Relaxed structures from a DFT study of SiH2Cl2 adsorbed on bare α-Al2O3(0001)

They can include metastable forms and reference structures, such as a clean host or a free molecule. Learned potentials proposed many of the starting structures, and made any amorphous part.

A slab (Al56Cl2H2O84Si), relaxed in r2SCAN+rVV10 with the first 35 atoms held:
145
Lattice="12.5758 0 0 -6.2879 10.891 0 0 0 28" pbc="T T F"
Al 0.001 0 5
Al 8.085 1.556 5
Al 3.594 3.112 5
Al -0.897 4.668 5
Al 7.187 6.224 5
Al 2.696 7.78 5
Al -1.796 9.335 5
O 11.002 0.59 5.137
O 1.299 1.069 5.137
O 3.871 1.453 5.137
O 6.511 2.146 5.137
O 9.383 2.625 5.137
O -0.621 3.009 5.137
O 2.019 3.702 5.137
O 4.892 4.181 5.137
O 7.464 4.565 5.137
O -2.472 5.258 5.137
O 0.401 5.737 5.137
O 2.972 6.121 5.137
O 5.612 6.814 5.137
O -4.091 7.293 5.137
O -1.519 7.677 5.137
O 1.121 8.369 5.137
O 3.994 8.848 5.137
O 6.565 9.233 5.137
O -3.37 9.925 5.137
O -0.498 10.404 5.137
O 2.074 10.789 5.137
Al 5.391 1.038 6.002
Al 0.899 2.594 6.002
Al 8.984 4.149 6.002
Al 4.492 5.705 6.002
Al 0.001 7.261 6.002
Al -4.49 8.817 6.002
Al 3.594 10.373 6.002
Al 2.693 0.519 6.283
Al 10.782 2.075 6.283
Al 6.29 3.633 6.284
Al 1.796 5.186 6.285
Al -2.695 6.742 6.285
Al 5.392 8.298 6.284
Al 0.9 9.852 6.283
O 4.282 0.063 7.28
O 6.793 0.564 7.284
O 9.594 0.933 7.278
O -0.213 1.619 7.277
O 2.309 2.118 7.284
O 5.102 2.491 7.283
O 7.864 3.167 7.29
O 10.38 3.672 7.28
O 0.613 4.048 7.282
O 3.38 4.735 7.278
O 5.895 5.23 7.282
O 8.694 5.596 7.279
O -1.113 6.286 7.287
O 1.4 6.786 7.285
O 4.203 7.159 7.284
O 6.971 7.84 7.281
O -3.088 8.336 7.279
O -0.29 8.719 7.291
O 2.479 9.396 7.282
O 4.994 9.895 7.277
O -4.776 10.266 7.273
Al 8.095 1.549 8.183
Al 3.593 3.127 8.179
Al -0.9 4.663 8.18
Al 7.19 6.224 8.178
Al 2.694 7.78 8.18
Al -1.808 9.333 8.179
Al -6.282 10.889 8.165
Al 5.39 1.038 8.545
Al 0.9 2.594 8.599
Al 8.981 4.151 8.584
Al 4.494 5.713 8.583
Al -0.002 7.259 8.587
Al -4.494 8.812 8.601
Al 3.6 10.37 8.58
O 8.383 0.103 9.475
O 11.175 0.476 9.469
O 1.121 0.96 9.452
O 3.905 1.649 9.495
O 6.655 2.015 9.509
O 9.193 2.53 9.479
O -0.619 3.225 9.462
O 2.206 3.591 9.47
O 4.706 4.099 9.478
O 7.474 4.769 9.483
O -2.306 5.144 9.487
O 0.217 5.643 9.491
O 2.985 6.327 9.486
O 5.786 6.704 9.482
O 8.301 7.185 9.467
O -1.51 7.888 9.487
O 1.291 8.255 9.485
O 3.81 8.757 9.483
O 6.569 9.445 9.467
O -3.189 9.814 9.46
O -0.681 10.343 9.505
Al 2.68 0.512 10.455
Al 10.795 2.075 10.466
Al 6.285 3.648 10.49
Al 1.793 5.172 10.487
Al -2.707 6.748 10.486
Al 5.405 8.305 10.478
Al 0.91 9.849 10.49
Al 0.011 0.002 10.737
Al 8.104 1.554 10.773
Al 3.579 3.119 10.766
Al -0.891 4.657 10.764
Al 7.194 6.242 10.76
Al 2.7 7.772 10.762
Al -1.821 9.326 10.768
Al 5.408 1.044 11.435
O 6.981 0.44 11.613
O 9.622 1.139 11.624
O -0.389 1.53 11.579
O 2.456 2.003 11.607
O 5.108 2.705 11.61
O 7.69 3.083 11.62
O -2.015 3.554 11.628
O 0.623 4.222 11.636
O 3.191 4.639 11.637
O 6.074 5.13 11.629
O 8.705 5.814 11.635
O -1.302 6.189 11.627
O 1.575 6.665 11.628
O 4.222 7.369 11.627
O 6.799 7.763 11.62
O -2.95 8.239 11.633
O -0.286 8.916 11.622
O 2.303 9.296 11.629
O 5.184 9.79 11.628
O -4.761 10.48 11.621
O -2.198 10.871 11.601
Al 8.987 4.154 11.74
Al 4.494 5.708 11.742
Al -0.001 7.258 11.74
Al 3.602 10.368 11.738
Al 0.893 2.573 11.955
Al -4.508 8.829 11.983
H 3.344 0.48 13.513
Cl 0.855 1.799 14.408
Cl -4.778 9.277 14.421
Si 2.323 0.323 14.547
H 2.714 0.393 15.965

A slab (Al56Cl2H2O84Si), relaxed in r2SCAN+rVV10 with the first 35 atoms held:
145
Lattice="12.5758 0 0 -6.2879 10.891 0 0 0 28" pbc="T T F"
Al 0.001 0 5
Al 8.085 1.556 5
Al 3.594 3.112 5
Al -0.897 4.668 5
Al 7.187 6.224 5
Al 2.696 7.78 5
Al -1.796 9.335 5
O 11.002 0.59 5.137
O 1.299 1.069 5.137
O 3.871 1.453 5.137
O 6.511 2.146 5.137
O 9.383 2.625 5.137
O -0.621 3.009 5.137
O 2.019 3.702 5.137
O 4.892 4.181 5.137
O 7.464 4.565 5.137
O -2.472 5.258 5.137
O 0.401 5.737 5.137
O 2.972 6.121 5.137
O 5.612 6.814 5.137
O -4.091 7.293 5.137
O -1.519 7.677 5.137
O 1.121 8.369 5.137
O 3.994 8.848 5.137
O 6.565 9.233 5.137
O -3.37 9.925 5.137
O -0.498 10.404 5.137
O 2.074 10.789 5.137
Al 5.391 1.038 6.002
Al 0.899 2.594 6.002
Al 8.984 4.149 6.002
Al 4.492 5.705 6.002
Al 0.001 7.261 6.002
Al -4.49 8.817 6.002
Al 3.594 10.373 6.002
Al 2.694 0.521 6.284
Al 10.782 2.075 6.284
Al 6.289 3.632 6.284
Al 1.796 5.186 6.284
Al -2.694 6.741 6.284
Al 5.391 8.299 6.284
Al 0.9 9.853 6.283
O 4.278 0.061 7.286
O 6.791 0.562 7.283
O 9.595 0.933 7.28
O -0.213 1.618 7.279
O 2.305 2.115 7.282
O 5.1 2.489 7.285
O 7.866 3.171 7.285
O 10.38 3.674 7.277
O 0.614 4.046 7.279
O 3.38 4.733 7.278
O 5.893 5.228 7.28
O 8.693 5.602 7.282
O -1.113 6.287 7.281
O 1.403 6.787 7.281
O 4.204 7.158 7.282
O 6.972 7.84 7.282
O -3.089 8.339 7.282
O -0.287 8.717 7.285
O 2.481 9.398 7.28
O 4.998 9.896 7.282
O -4.776 10.265 7.278
Al 0.006 0.003 8.175
Al 8.09 1.553 8.178
Al 3.589 3.12 8.177
Al -0.898 4.664 8.172
Al 7.185 6.222 8.177
Al 2.697 7.781 8.177
Al -1.798 9.332 8.18
Al 5.388 1.039 8.568
Al 0.897 2.594 8.605
Al 8.983 4.149 8.584
Al 4.491 5.706 8.583
Al 0.002 7.259 8.583
Al -4.492 8.815 8.578
Al 3.6 10.373 8.583
O 8.38 0.105 9.475
O 11.181 0.478 9.475
O 1.119 0.962 9.462
O 3.886 1.652 9.494
O 6.671 2.025 9.492
O 9.197 2.531 9.479
O -0.625 3.225 9.456
O 2.207 3.587 9.471
O 4.705 4.091 9.478
O 7.473 4.772 9.477
O -2.303 5.147 9.477
O 0.217 5.644 9.474
O 2.984 6.324 9.482
O 5.785 6.699 9.477
O 8.301 7.203 9.484
O -1.506 7.888 9.479
O 1.296 8.257 9.479
O 3.811 8.754 9.477
O 6.582 9.435 9.483
O -3.2 9.808 9.483
O -0.683 10.327 9.496
Al 2.68 0.524 10.472
Al 10.8 2.081 10.476
Al 6.284 3.636 10.477
Al 1.79 5.173 10.478
Al -2.691 6.737 10.477
Al 5.39 8.301 10.475
Al 0.912 9.851 10.48
Al -0.89 4.658 10.749
Al 0.004 0.02 10.755
Al 8.103 1.557 10.761
Al 3.573 3.112 10.761
Al 7.185 6.22 10.758
Al 2.696 7.774 10.758
Al -1.797 9.333 10.766
O 6.985 0.443 11.618
Al 5.407 1.038 11.606
O 9.62 1.142 11.623
O -0.378 1.545 11.606
O 2.45 2.003 11.644
O 5.106 2.7 11.613
O 7.687 3.081 11.619
O -2.014 3.561 11.626
O 0.624 4.238 11.6
O 3.189 4.631 11.638
O 6.064 5.114 11.624
O 8.706 5.807 11.622
O -1.295 6.187 11.618
O 1.576 6.667 11.623
O 4.216 7.364 11.623
O 6.779 7.741 11.622
O -2.915 8.225 11.626
O -0.273 8.918 11.623
O 2.305 9.3 11.623
O 5.176 9.79 11.62
O -4.768 10.473 11.623
O -2.2 10.867 11.626
Al -4.496 8.808 11.708
Al 8.986 4.149 11.759
Al 4.489 5.704 11.75
Al 0.001 7.257 11.759
Al 3.6 10.373 11.764
Al 0.885 2.611 12.019
H 2.507 0.133 13.803
H 3.988 2.197 13.874
Si 2.874 1.407 14.408
Cl 1.121 2.622 14.382
Cl 3.208 1.132 16.409

A slab (Al56Cl2H2O84Si), relaxed in r2SCAN+rVV10 with the first 35 atoms held:
145
Lattice="12.5758 0 0 -6.2879 10.891 0 0 0 28" pbc="T T F"
Al 0.001 0 5
Al 8.085 1.556 5
Al 3.594 3.112 5
Al -0.897 4.668 5
Al 7.187 6.224 5
Al 2.696 7.78 5
Al -1.796 9.335 5
O 11.002 0.59 5.137
O 1.299 1.069 5.137
O 3.871 1.453 5.137
O 6.511 2.146 5.137
O 9.383 2.625 5.137
O -0.621 3.009 5.137
O 2.019 3.702 5.137
O 4.892 4.181 5.137
O 7.464 4.565 5.137
O -2.472 5.258 5.137
O 0.401 5.737 5.137
O 2.972 6.121 5.137
O 5.612 6.814 5.137
O -4.091 7.293 5.137
O -1.519 7.677 5.137
O 1.121 8.369 5.137
O 3.994 8.848 5.137
O 6.565 9.233 5.137
O -3.37 9.925 5.137
O -0.498 10.404 5.137
O 2.074 10.789 5.137
Al 5.391 1.038 6.002
Al 0.899 2.594 6.002
Al 8.984 4.149 6.002
Al 4.492 5.705 6.002
Al 0.001 7.261 6.002
Al -4.49 8.817 6.002
Al 3.594 10.373 6.002
Al 2.695 0.519 6.285
Al 10.782 2.073 6.283
Al 6.287 3.631 6.284
Al 1.797 5.187 6.283
Al -2.693 6.744 6.283
Al 5.391 8.3 6.284
Al 0.898 9.853 6.284
O 4.277 0.059 7.286
O 6.791 0.559 7.283
O 9.592 0.939 7.288
O -0.216 1.617 7.28
O 2.302 2.115 7.281
O 5.102 2.489 7.282
O 7.869 3.173 7.284
O 10.381 3.674 7.277
O 0.614 4.043 7.272
O 3.384 4.731 7.277
O 5.899 5.228 7.286
O 8.692 5.601 7.283
O -1.117 6.283 7.279
O 1.403 6.784 7.278
O 4.207 7.16 7.28
O 6.97 7.842 7.281
O -3.092 8.339 7.279
O -0.288 8.713 7.281
O 2.484 9.402 7.277
O 4.997 9.9 7.283
O -4.778 10.267 7.279
Al 0.007 0.003 8.178
Al 8.078 1.554 8.182
Al 3.591 3.113 8.174
Al -0.889 4.663 8.162
Al 7.188 6.232 8.181
Al 2.694 7.783 8.169
Al -1.798 9.328 8.18
Al 5.385 1.031 8.583
Al 0.9 2.59 8.6
Al 8.984 4.15 8.559
Al 4.494 5.706 8.578
Al 0.001 7.262 8.597
Al -4.491 8.821 8.581
Al 3.598 10.378 8.581
O 8.378 0.106 9.485
O 11.176 0.483 9.486
O 1.114 0.964 9.467
O 3.88 1.658 9.481
O 6.677 2.024 9.478
O 9.197 2.551 9.496
O -0.619 3.222 9.458
O 2.199 3.595 9.466
O 4.707 4.091 9.481
O 7.491 4.761 9.497
O -2.317 5.141 9.486
O 0.212 5.628 9.453
O 2.99 6.327 9.47
O 5.788 6.698 9.479
O 8.298 7.205 9.479
O -1.517 7.887 9.469
O 1.306 8.265 9.458
O 3.814 8.763 9.478
O 6.579 9.44 9.482
O -3.202 9.809 9.486
O -0.681 10.306 9.488
Al 2.688 0.524 10.479
Al 10.801 2.079 10.48
Al 6.274 3.622 10.482
Al 1.787 5.186 10.458
Al -2.686 6.751 10.479
Al 5.391 8.307 10.477
Al 0.896 9.834 10.482
Al -0.888 4.67 10.727
Al 2.688 7.778 10.742
Al 0.01 0.022 10.764
Al 8.082 1.543 10.766
Al 3.574 3.111 10.756
Al 7.184 6.232 10.766
Al -1.786 9.324 10.766
Al 8.967 4.146 11.547
O 6.961 0.434 11.627
O 9.612 1.143 11.624
O -0.376 1.55 11.629
O 2.456 2.009 11.619
O 5.098 2.695 11.623
O 7.668 3.068 11.617
O -2.017 3.568 11.607
O 0.61 4.254 11.621
O 3.179 4.636 11.626
O 6.061 5.116 11.618
O 8.71 5.816 11.617
O -1.283 6.19 11.609
O 1.566 6.67 11.579
O 4.211 7.367 11.615
O 6.784 7.754 11.626
O -2.913 8.226 11.633
O -0.271 8.886 11.634
O 2.296 9.297 11.625
O 5.176 9.794 11.623
O -4.767 10.482 11.633
O -2.197 10.853 11.625
Al 5.387 1.036 11.736
Al 4.483 5.705 11.723
Al -4.489 8.821 11.729
Al 3.595 10.371 11.729
Al 0.011 7.238 11.941
Al 0.909 2.611 11.97
H -1.458 4.369 13.608
Cl 1.047 3.12 14.428
Cl 0.357 6.53 14.427
Si -0.419 4.609 14.605
H -0.792 4.522 16.026

A slab (Al56Cl2H2O84Si), relaxed in r2SCAN+rVV10 with the first 35 atoms held:
145
Lattice="12.5758 0 0 -6.2879 10.891 0 0 0 28" pbc="T T F"
Al 0.001 0 5
Al 8.085 1.556 5
Al 3.594 3.112 5
Al -0.897 4.668 5
Al 7.187 6.224 5
Al 2.696 7.78 5
Al -1.796 9.335 5
O 11.002 0.59 5.137
O 1.299 1.069 5.137
O 3.871 1.453 5.137
O 6.511 2.146 5.137
O 9.383 2.625 5.137
O -0.621 3.009 5.137
O 2.019 3.702 5.137
O 4.892 4.181 5.137
O 7.464 4.565 5.137
O -2.472 5.258 5.137
O 0.401 5.737 5.137
O 2.972 6.121 5.137
O 5.612 6.814 5.137
O -4.091 7.293 5.137
O -1.519 7.677 5.137
O 1.121 8.369 5.137
O 3.994 8.848 5.137
O 6.565 9.233 5.137
O -3.37 9.925 5.137
O -0.498 10.404 5.137
O 2.074 10.789 5.137
Al 5.391 1.038 6.002
Al 0.899 2.594 6.002
Al 8.984 4.149 6.002
Al 4.492 5.705 6.002
Al 0.001 7.261 6.002
Al -4.49 8.817 6.002
Al 3.594 10.373 6.002
Al 2.696 0.52 6.284
Al 10.782 2.075 6.284
Al 6.288 3.631 6.284
Al 1.797 5.185 6.284
Al -2.694 6.742 6.284
Al 5.391 8.298 6.284
Al 0.898 9.854 6.283
O 4.279 0.061 7.281
O 6.796 0.559 7.285
O 9.593 0.934 7.286
O -0.218 1.615 7.283
O 2.3 2.114 7.279
O 5.104 2.49 7.281
O 7.869 3.174 7.283
O 10.381 3.673 7.279
O 0.61 4.045 7.279
O 3.383 4.733 7.277
O 5.896 5.231 7.282
O 8.694 5.602 7.282
O -1.114 6.283 7.282
O 1.402 6.783 7.28
O 4.204 7.162 7.285
O 6.971 7.842 7.28
O -3.088 8.34 7.282
O -0.287 8.712 7.281
O 2.482 9.398 7.283
O 4.996 9.899 7.285
O -4.776 10.266 7.279
Al 0.01 0.001 8.177
Al 8.084 1.56 8.18
Al 3.591 3.114 8.172
Al -0.898 4.662 8.175
Al 7.187 6.227 8.177
Al 2.691 7.778 8.178
Al -1.795 9.334 8.177
Al 5.389 1.037 8.583
Al 0.9 2.595 8.605
Al 8.983 4.151 8.579
Al 4.492 5.705 8.584
Al -0.002 7.255 8.583
Al -4.489 8.818 8.583
Al 3.597 10.375 8.568
O 8.388 0.097 9.496
O 11.167 0.478 9.495
O 1.106 0.965 9.471
O 3.883 1.659 9.473
O 6.687 2.029 9.479
O 9.197 2.536 9.484
O -0.624 3.219 9.463
O 2.208 3.598 9.456
O 4.712 4.09 9.477
O 7.479 4.77 9.484
O -2.305 5.142 9.483
O 0.215 5.638 9.476
O 2.984 6.329 9.479
O 5.787 6.702 9.477
O 8.3 7.2 9.477
O -1.509 7.882 9.477
O 1.292 8.251 9.475
O 3.809 8.771 9.492
O 6.581 9.44 9.478
O -3.2 9.813 9.482
O -0.682 10.309 9.479
Al 2.688 0.532 10.478
Al 10.793 2.087 10.472
Al 6.283 3.63 10.477
Al 1.793 5.166 10.476
Al -2.691 6.742 10.476
Al 5.398 8.3 10.477
Al 0.89 9.845 10.48
Al 3.583 3.11 10.749
Al 0.012 0.018 10.761
Al 8.085 1.558 10.766
Al -0.882 4.655 10.756
Al 7.185 6.228 10.758
Al 2.688 7.763 10.761
Al -1.801 9.338 10.758
O 6.962 0.447 11.623
O 9.614 1.14 11.626
O -0.386 1.545 11.646
O 2.462 2.01 11.599
O 5.108 2.697 11.618
O 7.683 3.08 11.626
O -2.019 3.561 11.624
O 0.63 4.223 11.606
O 3.194 4.632 11.627
O 6.067 5.117 11.623
O 8.705 5.818 11.623
O -1.295 6.182 11.621
O 1.569 6.657 11.623
O 4.216 7.362 11.62
O 6.788 7.751 11.624
O -2.915 8.227 11.623
O -0.283 8.914 11.623
O 2.281 9.289 11.618
O 5.177 9.788 11.613
Al 3.586 10.358 11.607
O -4.769 10.482 11.638
O -2.199 10.862 11.623
Al 8.979 4.158 11.708
Al 5.387 1.039 11.759
Al 4.491 5.703 11.759
Al -0.002 7.255 11.764
Al -4.489 8.82 11.751
Al 0.922 2.597 12.02
H 10.554 2.426 13.802
H 11.607 0.111 13.877
Si 11.475 1.471 14.408
Cl 0.827 2.385 14.38
Cl 11.072 1.322 16.41

A slab (Al56Cl2H2O84Si), relaxed in r2SCAN+rVV10 with the first 35 atoms held:
145
Lattice="12.5758 0 0 -6.2879 10.891 0 0 0 28" pbc="T T F"
Al 0.001 0 5
Al 8.085 1.556 5
Al 3.594 3.112 5
Al -0.897 4.668 5
Al 7.187 6.224 5
Al 2.696 7.78 5
Al -1.796 9.335 5
O 11.002 0.59 5.137
O 1.299 1.069 5.137
O 3.871 1.453 5.137
O 6.511 2.146 5.137
O 9.383 2.625 5.137
O -0.621 3.009 5.137
O 2.019 3.702 5.137
O 4.892 4.181 5.137
O 7.464 4.565 5.137
O -2.472 5.258 5.137
O 0.401 5.737 5.137
O 2.972 6.121 5.137
O 5.612 6.814 5.137
O -4.091 7.293 5.137
O -1.519 7.677 5.137
O 1.121 8.369 5.137
O 3.994 8.848 5.137
O 6.565 9.233 5.137
O -3.37 9.925 5.137
O -0.498 10.404 5.137
O 2.074 10.789 5.137
Al 5.391 1.038 6.002
Al 0.899 2.594 6.002
Al 8.984 4.149 6.002
Al 4.492 5.705 6.002
Al 0.001 7.261 6.002
Al -4.49 8.817 6.002
Al 3.594 10.373 6.002
Al 2.696 0.52 6.284
Al 10.781 2.074 6.284
Al 6.288 3.631 6.284
Al 1.797 5.186 6.284
Al -2.694 6.742 6.284
Al 5.391 8.298 6.284
Al 0.899 9.854 6.284
O 4.277 0.062 7.282
O 6.792 0.56 7.282
O 9.593 0.935 7.283
O -0.215 1.619 7.28
O 2.301 2.116 7.281
O 5.103 2.49 7.282
O 7.87 3.174 7.283
O 10.382 3.673 7.28
O 0.612 4.046 7.28
O 3.381 4.731 7.279
O 5.896 5.229 7.282
O 8.695 5.601 7.282
O -1.113 6.285 7.283
O 1.402 6.784 7.283
O 4.205 7.157 7.282
O 6.972 7.841 7.28
O -3.088 8.34 7.282
O -0.287 8.712 7.282
O 2.48 9.398 7.282
O 4.995 9.897 7.282
O -4.777 10.268 7.279
Al 0.004 0.002 8.171
Al 8.083 1.555 8.178
Al 3.592 3.114 8.175
Al -0.897 4.664 8.174
Al 7.187 6.226 8.177
Al 2.696 7.78 8.177
Al -1.795 9.335 8.177
Al 5.389 1.038 8.583
Al 0.901 2.594 8.596
Al 8.983 4.15 8.578
Al 4.492 5.704 8.583
Al 0.001 7.259 8.584
Al -4.49 8.818 8.582
Al 3.595 10.373 8.585
O 8.375 0.105 9.482
O 11.177 0.482 9.476
O 1.112 0.969 9.472
O 3.881 1.659 9.478
O 6.684 2.03 9.479
O 9.198 2.534 9.483
O -0.618 3.22 9.468
O 2.201 3.593 9.469
O 4.709 4.089 9.479
O 7.479 4.769 9.484
O -2.304 5.143 9.482
O 0.216 5.641 9.48
O 2.984 6.326 9.48
O 5.786 6.7 9.477
O 8.3 7.2 9.477
O -1.507 7.883 9.48
O 1.293 8.255 9.481
O 3.807 8.753 9.475
O 6.578 9.439 9.475
O -3.198 9.812 9.48
O -0.682 10.311 9.48
Al 2.691 0.524 10.475
Al 10.786 2.077 10.464
Al 6.285 3.629 10.477
Al 1.797 5.177 10.477
Al -2.694 6.744 10.476
Al 5.389 8.301 10.47
Al 0.9 9.853 10.478
Al 0.003 0.007 10.748
Al 8.087 1.552 10.761
Al 3.587 3.111 10.754
Al -0.889 4.661 10.754
Al 7.184 6.229 10.758
Al 2.695 7.776 10.758
Al -1.797 9.338 10.759
O 6.966 0.447 11.626
O 9.612 1.14 11.63
O -0.395 1.533 11.627
O 2.47 2.005 11.617
O 5.11 2.696 11.621
O 7.683 3.077 11.623
O -2.02 3.559 11.619
O 0.623 4.235 11.621
O 3.192 4.633 11.627
O 6.066 5.117 11.622
O 8.705 5.816 11.622
O -1.296 6.186 11.622
O 1.575 6.666 11.623
O 4.216 7.364 11.623
O 6.785 7.753 11.622
O -2.917 8.229 11.624
O -0.277 8.919 11.623
O 2.297 9.302 11.626
O 5.167 9.785 11.604
O -4.772 10.481 11.628
O -2.198 10.861 11.623
Al 8.977 4.155 11.708
Al 5.389 1.038 11.756
Al 4.49 5.704 11.757
Al 0 7.259 11.755
Al -4.492 8.821 11.759
Al 3.595 10.369 11.78
Al 0.911 2.59 11.913
H 0.748 2.387 13.836
H 10.851 2.608 13.861
Si -0.556 2.018 14.505
Cl 5.61 10.888 14.641
Cl -0.289 2.806 16.366

A slab (Al56Cl2H2O84Si), relaxed in r2SCAN+rVV10 with the first 35 atoms held:
145
Lattice="12.5758 0 0 -6.2879 10.891 0 0 0 28" pbc="T T F"
Al 0.001 0 5
Al 8.085 1.556 5
Al 3.594 3.112 5
Al -0.897 4.668 5
Al 7.187 6.224 5
Al 2.696 7.78 5
Al -1.796 9.335 5
O 11.002 0.59 5.137
O 1.299 1.069 5.137
O 3.871 1.453 5.137
O 6.511 2.146 5.137
O 9.383 2.625 5.137
O -0.621 3.009 5.137
O 2.019 3.702 5.137
O 4.892 4.181 5.137
O 7.464 4.565 5.137
O -2.472 5.258 5.137
O 0.401 5.737 5.137
O 2.972 6.121 5.137
O 5.612 6.814 5.137
O -4.091 7.293 5.137
O -1.519 7.677 5.137
O 1.121 8.369 5.137
O 3.994 8.848 5.137
O 6.565 9.233 5.137
O -3.37 9.925 5.137
O -0.498 10.404 5.137
O 2.074 10.789 5.137
Al 5.391 1.038 6.002
Al 0.899 2.594 6.002
Al 8.984 4.149 6.002
Al 4.492 5.705 6.002
Al 0.001 7.261 6.002
Al -4.49 8.817 6.002
Al 3.594 10.373 6.002
Al 2.687 0.523 6.275
Al 10.783 2.077 6.289
Al 6.294 3.635 6.285
Al 1.796 5.191 6.287
Al -2.698 6.733 6.278
Al 5.389 8.297 6.286
Al 0.907 9.851 6.282
O 4.289 0.055 7.288
O 6.795 0.564 7.295
O 9.605 0.932 7.283
O -0.205 1.619 7.281
O 2.315 2.117 7.293
O 5.097 2.488 7.282
O 7.857 3.155 7.297
O 10.377 3.675 7.271
O 0.619 4.05 7.282
O 3.371 4.742 7.28
O 5.887 5.225 7.276
O 8.686 5.587 7.268
O -1.113 6.299 7.273
O 1.403 6.803 7.282
O 4.203 7.162 7.282
O 6.964 7.84 7.283
O -3.098 8.321 7.255
O -0.284 8.741 7.294
O 2.484 9.404 7.282
O 4.999 9.893 7.285
O -4.776 10.268 7.277
Al -1.825 9.29 8.139
Al 8.119 1.545 8.2
Al 3.591 3.153 8.185
Al -0.907 4.678 8.17
Al 7.183 6.204 8.177
Al 2.703 7.792 8.187
Al 6.285 10.888 8.172
Al 5.408 1.051 8.497
Al 0.884 2.623 8.618
Al 8.978 4.147 8.601
Al 4.491 5.723 8.603
Al 0.019 7.271 8.6
Al -4.524 8.768 8.596
Al 3.611 10.377 8.607
O -0.642 3.233 9.432
O 8.304 7.16 9.435
O -3.177 9.777 9.384
O 8.385 0.114 9.481
O 11.207 0.489 9.482
O 1.14 0.965 9.459
O 3.894 1.644 9.483
O 6.609 2 9.549
O 9.185 2.522 9.485
O 2.222 3.557 9.503
O 4.692 4.093 9.472
O 7.455 4.762 9.477
O -2.303 5.161 9.464
O 0.221 5.653 9.452
O 2.974 6.34 9.485
O 5.79 6.714 9.471
O -1.496 7.926 9.455
O 1.302 8.291 9.491
O 3.831 8.763 9.491
O 6.609 9.481 9.504
O -0.709 10.445 9.622
Al 2.707 0.441 10.137
Al 10.833 2.09 10.493
Al 6.27 3.659 10.514
Al 1.778 5.188 10.495
Al -2.712 6.749 10.47
Al 5.43 8.318 10.5
Al 0.946 9.86 10.546
Al -0.885 4.674 10.738
Al 0.034 0.043 10.785
Al 8.133 1.559 10.813
Al 3.549 3.14 10.812
Al 7.189 6.242 10.752
Al 2.713 7.783 10.77
Al -1.825 9.304 10.769
Al 5.441 1.029 11.17
O 3.974 0.07 11.543
O 0.632 4.229 11.531
O 6.986 0.451 11.63
O 9.658 1.137 11.641
O -0.315 1.579 11.595
O 5.08 2.662 11.576
O 7.698 3.099 11.626
O -2.011 3.574 11.616
O 6.058 5.135 11.632
O 8.703 5.813 11.624
O -1.297 6.212 11.594
O 1.566 6.695 11.628
O 4.233 7.379 11.636
O 6.821 7.776 11.581
O -2.97 8.243 11.557
O -0.299 8.927 11.639
O 3.192 4.663 11.652
O 2.342 9.312 11.653
O 5.227 9.813 11.655
O -4.62 10.464 11.691
O 2.397 2.029 11.836
Al 8.995 4.163 11.839
Al 4.492 5.726 11.852
Al -0.007 7.267 11.857
Al 3.643 10.376 11.862
Al -4.481 8.684 12.27
Al 0.718 2.738 12.401
Si 2.538 0.641 12.814
H 1.33 0.892 13.644
H 3.6 0.574 13.833
Cl 0.479 3.279 14.446
Cl -4.371 8.897 14.371
